Relaxed structures from a DFT study of Ru(tmm)(CO)2 adsorbed on Ru(10-15)

They can include metastable forms and reference structures, such as a clean host or a free molecule. Learned potentials proposed many of the starting structures, and made any amorphous part.

A slab (C6H6O2Ru81), relaxed in rev-vdW-DF2 with the first 40 atoms held:
95
Lattice="12.5651 0 0 -1.1695 10.7792 0 0 0 25" pbc="T T F"
Ru 6.883 0.747 6
Ru 6.591 3.442 6
Ru 6.299 6.136 6
Ru 6.006 8.831 6
Ru 0.308 0.034 6.134
Ru 0.016 2.728 6.134
Ru -0.276 5.423 6.134
Ru -0.569 8.118 6.134
Ru 4.544 1.856 6.803
Ru 4.252 4.551 6.803
Ru 3.96 7.246 6.803
Ru 3.667 9.941 6.803
Ru 10.535 1.143 6.937
Ru 10.242 3.838 6.937
Ru 9.95 6.533 6.937
Ru 9.657 9.227 6.937
Ru 2.498 0.271 7.607
Ru 2.205 2.966 7.607
Ru 1.913 5.661 7.607
Ru 1.621 8.355 7.607
Ru 8.196 2.252 7.741
Ru 7.903 4.947 7.741
Ru 7.611 7.642 7.741
Ru 7.318 10.337 7.741
Ru 0.159 1.381 8.411
Ru -0.134 4.075 8.411
Ru -0.426 6.77 8.411
Ru -0.718 9.465 8.411
Ru 6.149 0.667 8.544
Ru 5.857 3.362 8.544
Ru 5.564 6.057 8.544
Ru 5.272 8.752 8.544
Ru 10.385 2.49 9.214
Ru 10.092 5.185 9.214
Ru 9.8 7.88 9.214
Ru 9.508 10.574 9.214
Ru 3.81 1.777 9.348
Ru 3.518 4.471 9.348
Ru 3.225 7.166 9.348
Ru 2.933 9.861 9.348
Ru 8.347 0.904 10.005
Ru 8.043 3.595 9.998
Ru 7.746 6.289 9.995
Ru 7.467 8.989 10.005
Ru 1.77 0.201 10.117
Ru 1.479 2.886 10.12
Ru 1.18 5.587 10.135
Ru 0.886 8.28 10.114
Ru 6.006 2.009 10.8
Ru 5.708 4.713 10.802
Ru 5.423 7.399 10.805
Ru 5.124 10.103 10.798
Ru 11.968 1.304 10.942
Ru 11.385 6.694 10.94
Ru 11.679 3.997 10.956
Ru 11.107 9.392 10.95
Ru 3.926 0.429 11.646
Ru 3.339 5.811 11.638
Ru 9.628 2.399 11.717
Ru 3.646 3.129 11.652
Ru 9.346 5.047 11.702
Ru 9.051 7.828 11.683
Ru 3.052 8.504 11.659
Ru 8.757 10.488 11.724
Ru 1.559 1.539 12.338
Ru 1.291 4.219 12.336
Ru 1.01 6.941 12.332
Ru 0.752 9.661 12.304
Ru 7.558 0.816 12.47
Ru 7.246 3.486 12.471
Ru 6.67 8.92 12.478
Ru 6.98 6.215 12.583
Ru 11.889 2.657 13.107
Ru 11.583 5.326 13.126
Ru 11.049 10.694 13.139
Ru 5.312 1.928 13.231
Ru 4.997 4.606 13.247
Ru 4.695 7.348 13.237
Ru 11.313 8.068 13.175
Ru 4.44 10.028 13.231
Ru 9.213 6.581 13.929
C 10.142 4.916 14.537
C 7.424 6.194 14.698
C 10.429 9.918 15.036
C -0.489 8.063 15.237
H 9.389 10.222 15.217
O 10.045 4.027 15.323
C 10.716 8.503 15.35
H 0.306 8.811 15.311
H 11.15 10.605 15.533
H -0.227 7.081 15.637
O 6.752 6.019 15.657
C 9.665 7.596 15.804
H 8.745 8.096 16.127
H 9.993 6.84 16.527

A slab (C6H6O2Ru81), relaxed in rev-vdW-DF2 with the first 40 atoms held:
95
Lattice="12.5651 0 0 -1.1695 10.7792 0 0 0 25" pbc="T T F"
Ru 6.883 0.747 6
Ru 6.591 3.442 6
Ru 6.299 6.136 6
Ru 6.006 8.831 6
Ru 0.308 0.034 6.134
Ru 0.016 2.728 6.134
Ru -0.276 5.423 6.134
Ru -0.569 8.118 6.134
Ru 4.544 1.856 6.803
Ru 4.252 4.551 6.803
Ru 3.96 7.246 6.803
Ru 3.667 9.941 6.803
Ru 10.535 1.143 6.937
Ru 10.242 3.838 6.937
Ru 9.95 6.533 6.937
Ru 9.657 9.227 6.937
Ru 2.498 0.271 7.607
Ru 2.205 2.966 7.607
Ru 1.913 5.661 7.607
Ru 1.621 8.355 7.607
Ru 8.196 2.252 7.741
Ru 7.903 4.947 7.741
Ru 7.611 7.642 7.741
Ru 7.318 10.337 7.741
Ru 0.159 1.381 8.411
Ru -0.134 4.075 8.411
Ru -0.426 6.77 8.411
Ru -0.718 9.465 8.411
Ru 6.149 0.667 8.544
Ru 5.857 3.362 8.544
Ru 5.564 6.057 8.544
Ru 5.272 8.752 8.544
Ru 10.385 2.49 9.214
Ru 10.092 5.185 9.214
Ru 9.8 7.88 9.214
Ru 9.508 10.574 9.214
Ru 3.81 1.777 9.348
Ru 3.518 4.471 9.348
Ru 3.225 7.166 9.348
Ru 2.933 9.861 9.348
Ru 8.347 0.904 10.005
Ru 8.043 3.595 9.998
Ru 7.746 6.289 9.995
Ru 7.467 8.989 10.005
Ru 1.77 0.201 10.117
Ru 1.48 2.886 10.12
Ru 1.18 5.587 10.135
Ru 0.886 8.279 10.114
Ru 6.006 2.009 10.8
Ru 5.708 4.713 10.802
Ru 5.422 7.399 10.805
Ru 5.124 10.103 10.798
Ru 11.968 1.304 10.942
Ru 11.385 6.694 10.941
Ru 11.679 3.997 10.956
Ru 11.107 9.391 10.95
Ru 3.926 0.429 11.646
Ru 3.339 5.811 11.638
Ru 9.628 2.398 11.717
Ru 3.646 3.129 11.652
Ru 9.347 5.046 11.7
Ru 9.051 7.828 11.684
Ru 3.051 8.504 11.659
Ru 8.757 10.488 11.724
Ru 1.559 1.539 12.338
Ru 1.292 4.218 12.336
Ru 1.01 6.941 12.332
Ru 0.753 9.66 12.304
Ru 7.558 0.816 12.47
Ru 7.246 3.485 12.471
Ru 6.67 8.919 12.478
Ru 6.98 6.214 12.583
Ru 11.89 2.655 13.107
Ru 11.583 5.325 13.126
Ru 11.05 10.693 13.14
Ru 5.312 1.928 13.231
Ru 4.997 4.606 13.248
Ru 4.696 7.347 13.236
Ru 11.313 8.067 13.176
Ru 4.44 10.027 13.231
Ru 9.213 6.574 13.929
C 10.144 4.911 14.539
C 7.432 6.164 14.698
C 10.438 9.902 15.034
C -0.486 8.043 15.237
H 9.4 10.209 15.219
O 10.05 4.02 15.323
H 0.312 8.788 15.313
C 10.721 8.486 15.351
H 11.164 10.587 15.527
H -0.226 7.059 15.634
O 6.762 5.963 15.654
C 9.668 7.583 15.806
H 8.748 8.086 16.126
H 9.993 6.827 16.531

A slab (C6H6O2Ru81), relaxed in rev-vdW-DF2 with the first 40 atoms held:
95
Lattice="12.5651 0 0 -1.1695 10.7792 0 0 0 25" pbc="T T F"
Ru 6.883 0.747 6
Ru 6.591 3.442 6
Ru 6.299 6.136 6
Ru 6.006 8.831 6
Ru 0.308 0.034 6.134
Ru 0.016 2.728 6.134
Ru -0.276 5.423 6.134
Ru -0.569 8.118 6.134
Ru 4.544 1.856 6.803
Ru 4.252 4.551 6.803
Ru 3.96 7.246 6.803
Ru 3.667 9.941 6.803
Ru 10.535 1.143 6.937
Ru 10.242 3.838 6.937
Ru 9.95 6.533 6.937
Ru 9.657 9.227 6.937
Ru 2.498 0.271 7.607
Ru 2.205 2.966 7.607
Ru 1.913 5.661 7.607
Ru 1.621 8.355 7.607
Ru 8.196 2.252 7.741
Ru 7.903 4.947 7.741
Ru 7.611 7.642 7.741
Ru 7.318 10.337 7.741
Ru 0.159 1.381 8.411
Ru -0.134 4.075 8.411
Ru -0.426 6.77 8.411
Ru -0.718 9.465 8.411
Ru 6.149 0.667 8.544
Ru 5.857 3.362 8.544
Ru 5.564 6.057 8.544
Ru 5.272 8.752 8.544
Ru 10.385 2.49 9.214
Ru 10.092 5.185 9.214
Ru 9.8 7.88 9.214
Ru 9.508 10.574 9.214
Ru 3.81 1.777 9.348
Ru 3.518 4.471 9.348
Ru 3.225 7.166 9.348
Ru 2.933 9.861 9.348
Ru 8.354 0.903 10.011
Ru 8.053 3.6 10.001
Ru 7.755 6.294 10.004
Ru 7.459 8.985 9.977
Ru 1.765 0.196 10.115
Ru 1.478 2.896 10.119
Ru 1.184 5.581 10.12
Ru 0.892 8.285 10.139
Ru 5.998 2.016 10.798
Ru 5.716 4.703 10.796
Ru 5.401 7.395 10.789
Ru 5.125 10.096 10.802
Ru 11.982 1.305 10.947
Ru 11.68 4 10.938
Ru 11.101 9.383 10.94
Ru 11.384 6.693 10.953
Ru 3.935 0.415 11.664
Ru 9.638 2.416 11.725
Ru 3.639 3.114 11.651
Ru 9.341 5.09 11.716
Ru 3.345 5.823 11.651
Ru 9.04 7.766 11.735
Ru 3.054 8.515 11.65
Ru 8.764 10.519 11.69
Ru 1.615 1.568 12.312
Ru 1.266 4.234 12.34
Ru 0.996 6.919 12.337
Ru 0.718 9.649 12.338
Ru 7.577 0.854 12.464
Ru 7.264 3.512 12.467
Ru 6.952 6.185 12.47
Ru 6.695 8.875 12.528
Ru 11.932 2.621 13.137
Ru 11.591 5.358 13.101
Ru 11.287 8.023 13.124
Ru 5.314 1.961 13.23
Ru 5.023 4.623 13.227
Ru 4.705 7.283 13.233
Ru 11.008 10.765 13.171
Ru 4.435 10.038 13.281
Ru 8.811 9.424 13.985
C 9.743 7.675 14.39
C 6.853 9.67 14.378
C 11.355 2.016 15.093
O 5.929 10.046 15.095
C 0.335 0.06 15.244
O 9.49 6.862 15.23
H 1.173 0.761 15.315
H 10.339 2.373 15.312
C 11.57 0.581 15.36
H 12.123 2.653 15.579
H -0.632 9.849 15.659
C 9.298 10.506 15.792
H 9.588 0.273 16.148
H 9.593 9.7 16.479

A slab (C6H6O2Ru81), relaxed in rev-vdW-DF2 with the first 40 atoms held:
95
Lattice="12.5651 0 0 -1.1695 10.7792 0 0 0 25" pbc="T T F"
Ru 6.883 0.747 6
Ru 6.591 3.442 6
Ru 6.299 6.136 6
Ru 6.006 8.831 6
Ru 0.308 0.034 6.134
Ru 0.016 2.728 6.134
Ru -0.276 5.423 6.134
Ru -0.569 8.118 6.134
Ru 4.544 1.856 6.803
Ru 4.252 4.551 6.803
Ru 3.96 7.246 6.803
Ru 3.667 9.941 6.803
Ru 10.535 1.143 6.937
Ru 10.242 3.838 6.937
Ru 9.95 6.533 6.937
Ru 9.657 9.227 6.937
Ru 2.498 0.271 7.607
Ru 2.205 2.966 7.607
Ru 1.913 5.661 7.607
Ru 1.621 8.355 7.607
Ru 8.196 2.252 7.741
Ru 7.903 4.947 7.741
Ru 7.611 7.642 7.741
Ru 7.318 10.337 7.741
Ru 0.159 1.381 8.411
Ru -0.134 4.075 8.411
Ru -0.426 6.77 8.411
Ru -0.718 9.465 8.411
Ru 6.149 0.667 8.544
Ru 5.857 3.362 8.544
Ru 5.564 6.057 8.544
Ru 5.272 8.752 8.544
Ru 10.385 2.49 9.214
Ru 10.092 5.185 9.214
Ru 9.8 7.88 9.214
Ru 9.508 10.574 9.214
Ru 3.81 1.777 9.348
Ru 3.518 4.471 9.348
Ru 3.225 7.166 9.348
Ru 2.933 9.861 9.348
Ru 8.336 0.9 9.998
Ru 8.039 3.595 9.995
Ru 7.759 6.294 10.005
Ru 7.47 8.988 10.005
Ru 1.772 0.191 10.12
Ru 1.472 2.892 10.135
Ru 1.178 5.585 10.114
Ru 0.892 8.285 10.117
Ru 6 2.018 10.802
Ru 5.715 4.704 10.805
Ru 5.416 7.408 10.798
Ru 5.129 10.093 10.8
Ru 11.677 3.999 10.941
Ru 11.091 9.388 10.942
Ru 11.971 1.302 10.956
Ru 11.4 6.697 10.95
Ru 3.631 3.116 11.638
Ru 3.049 8.514 11.646
Ru 3.939 0.434 11.652
Ru 9.639 2.351 11.701
Ru 9.344 5.133 11.684
Ru 3.344 5.809 11.659
Ru 9.05 7.793 11.724
Ru 8.751 10.483 11.717
Ru 1.584 1.524 12.336
Ru 1.303 4.246 12.332
Ru 1.045 6.965 12.304
Ru 0.682 9.624 12.338
Ru 7.538 0.79 12.471
Ru 6.963 6.224 12.478
Ru 6.681 8.9 12.47
Ru 7.272 3.519 12.582
Ru 11.876 2.631 13.125
Ru 11.342 7.998 13.14
Ru 11.012 10.739 13.107
Ru 5.289 1.911 13.248
Ru 4.988 4.652 13.236
Ru 11.605 5.371 13.177
Ru 4.732 7.333 13.231
Ru 4.435 10.012 13.231
Ru 9.504 3.879 13.93
C 10.436 2.216 14.537
C 7.721 3.477 14.698
C 10.732 7.204 15.035
C -0.193 5.343 15.238
H 9.695 7.513 15.221
O 10.344 1.323 15.32
H 0.605 6.087 15.314
C 11.014 5.788 15.352
H 11.46 7.888 15.527
H 0.064 4.358 15.634
O 7.049 3.284 15.654
C 9.96 4.886 15.808
H 9.041 5.39 16.129
H 10.285 4.13 16.532

A slab (C6H6O2Ru81), relaxed in rev-vdW-DF2 with the first 40 atoms held:
95
Lattice="12.5651 0 0 -1.1695 10.7792 0 0 0 25" pbc="T T F"
Ru 6.883 0.747 6
Ru 6.591 3.442 6
Ru 6.299 6.136 6
Ru 6.006 8.831 6
Ru 0.308 0.034 6.134
Ru 0.016 2.728 6.134
Ru -0.276 5.423 6.134
Ru -0.569 8.118 6.134
Ru 4.544 1.856 6.803
Ru 4.252 4.551 6.803
Ru 3.96 7.246 6.803
Ru 3.667 9.941 6.803
Ru 10.535 1.143 6.937
Ru 10.242 3.838 6.937
Ru 9.95 6.533 6.937
Ru 9.657 9.227 6.937
Ru 2.498 0.271 7.607
Ru 2.205 2.966 7.607
Ru 1.913 5.661 7.607
Ru 1.621 8.355 7.607
Ru 8.196 2.252 7.741
Ru 7.903 4.947 7.741
Ru 7.611 7.642 7.741
Ru 7.318 10.337 7.741
Ru 0.159 1.381 8.411
Ru -0.134 4.075 8.411
Ru -0.426 6.77 8.411
Ru -0.718 9.465 8.411
Ru 6.149 0.667 8.544
Ru 5.857 3.362 8.544
Ru 5.564 6.057 8.544
Ru 5.272 8.752 8.544
Ru 10.385 2.49 9.214
Ru 10.092 5.185 9.214
Ru 9.8 7.88 9.214
Ru 9.508 10.574 9.214
Ru 3.81 1.777 9.348
Ru 3.518 4.471 9.348
Ru 3.225 7.166 9.348
Ru 2.933 9.861 9.348
Ru 8.349 0.912 10.006
Ru 8.046 3.603 9.993
Ru 7.758 6.293 10.01
Ru 7.468 8.997 10.003
Ru 1.765 0.172 10.122
Ru 1.476 2.875 10.111
Ru 1.184 5.571 10.127
Ru 0.888 8.274 10.122
Ru 5.997 2.018 10.8
Ru 5.715 4.705 10.8
Ru 5.41 7.411 10.796
Ru 5.126 10.093 10.796
Ru 11.68 3.996 10.903
Ru 11.387 6.696 10.948
Ru 11.981 1.314 10.957
Ru 11.096 9.372 10.974
Ru 3.93 0.425 11.65
Ru 3.631 3.125 11.643
Ru 3.045 8.512 11.648
Ru 9.643 2.398 11.719
Ru 3.344 5.807 11.66
Ru 9.024 7.818 11.708
Ru 8.749 10.493 11.721
Ru 9.336 5.133 11.753
Ru 1.639 1.51 12.316
Ru 1.312 4.158 12.337
Ru 1.007 6.933 12.334
Ru 0.665 9.589 12.353
Ru 7.539 0.812 12.472
Ru 6.938 6.251 12.463
Ru 6.677 8.909 12.468
Ru 7.275 3.511 12.557
Ru 12.172 0.006 13.125
Ru 11.911 2.597 13.14
Ru 11.645 5.33 13.072
Ru 11.264 8 13.147
Ru 5.282 1.907 13.235
Ru 4.715 7.348 13.229
Ru 4.437 10.028 13.228
Ru 4.994 4.655 13.265
Ru 9.496 3.725 14.069
C 9.987 5.671 14.172
H 9.177 0.794 14.595
C 7.574 4.048 14.553
O 9.907 6.763 14.727
H 11.692 0.568 15.144
C 11.737 1.698 15.058
C 9.191 1.735 15.158
O 6.779 4.371 15.389
C 10.452 2.299 15.504
H 0.042 2.034 15.638
H 8.337 1.905 15.814
C 10.342 3.589 16.122
H 11.252 4.156 16.331
H 9.511 3.769 16.807

A slab (C6H6O2Ru81), relaxed in rev-vdW-DF2 with the first 40 atoms held:
95
Lattice="12.5651 0 0 -1.1695 10.7792 0 0 0 25" pbc="T T F"
Ru 6.883 0.747 6
Ru 6.591 3.442 6
Ru 6.299 6.136 6
Ru 6.006 8.831 6
Ru 0.308 0.034 6.134
Ru 0.016 2.728 6.134
Ru -0.276 5.423 6.134
Ru -0.569 8.118 6.134
Ru 4.544 1.856 6.803
Ru 4.252 4.551 6.803
Ru 3.96 7.246 6.803
Ru 3.667 9.941 6.803
Ru 10.535 1.143 6.937
Ru 10.242 3.838 6.937
Ru 9.95 6.533 6.937
Ru 9.657 9.227 6.937
Ru 2.498 0.271 7.607
Ru 2.205 2.966 7.607
Ru 1.913 5.661 7.607
Ru 1.621 8.355 7.607
Ru 8.196 2.252 7.741
Ru 7.903 4.947 7.741
Ru 7.611 7.642 7.741
Ru 7.318 10.337 7.741
Ru 0.159 1.381 8.411
Ru -0.134 4.075 8.411
Ru -0.426 6.77 8.411
Ru -0.718 9.465 8.411
Ru 6.149 0.667 8.544
Ru 5.857 3.362 8.544
Ru 5.564 6.057 8.544
Ru 5.272 8.752 8.544
Ru 10.385 2.49 9.214
Ru 10.092 5.185 9.214
Ru 9.8 7.88 9.214
Ru 9.508 10.574 9.214
Ru 3.81 1.777 9.348
Ru 3.518 4.471 9.348
Ru 3.225 7.166 9.348
Ru 2.933 9.861 9.348
Ru 8.333 0.899 9.983
Ru 8.05 3.601 10.007
Ru 7.761 6.292 10.003
Ru 7.467 8.985 10.001
Ru 1.769 0.196 10.134
Ru 1.47 2.888 10.117
Ru 1.179 5.585 10.13
Ru 0.897 8.273 10.119
Ru 5.991 2.022 10.79
Ru 5.713 4.717 10.793
Ru 5.414 7.4 10.8
Ru 5.12 10.104 10.803
Ru 11.968 1.311 10.95
Ru 11.679 3.98 10.956
Ru 11.387 6.703 10.957
Ru 11.1 9.382 10.954
Ru 3.932 0.418 11.649
Ru 3.343 5.828 11.647
Ru 9.609 2.414 11.708
Ru 3.631 3.118 11.659
Ru 9.351 5.104 11.713
Ru 9.046 7.781 11.703
Ru 3.064 8.521 11.661
Ru 8.754 10.461 11.688
Ru 1.604 1.533 12.333
Ru 1.302 4.26 12.322
Ru 0.964 6.929 12.346
Ru 0.714 9.604 12.334
Ru 7.578 0.856 12.525
Ru 7.244 3.533 12.469
Ru 6.971 6.207 12.468
Ru 6.695 8.877 12.456
Ru 11.659 5.348 13.137
Ru 11.059 10.726 13.103
Ru 5.286 1.975 13.227
Ru 11.832 2.641 13.213
Ru 5.027 4.642 13.226
Ru 4.734 7.306 13.232
Ru 11.271 8.075 13.153
Ru 4.451 10.018 13.288
Ru 9.783 0.722 14.033
C 7.954 0.108 14.429
C 9.713 9.995 14.541
H 9.327 3.32 14.822
C 10.261 2.762 14.945
O 9.929 8.85 14.911
O 5.914 10.33 15.09
C 0.108 2.883 15.241
C 11.427 3.59 15.207
C 11.311 5.046 15.204
H 1.031 3.453 15.37
H 10.31 5.429 15.445
H 0.124 1.878 15.671
H 10.171 1.887 15.668
H -0.457 5.577 15.743
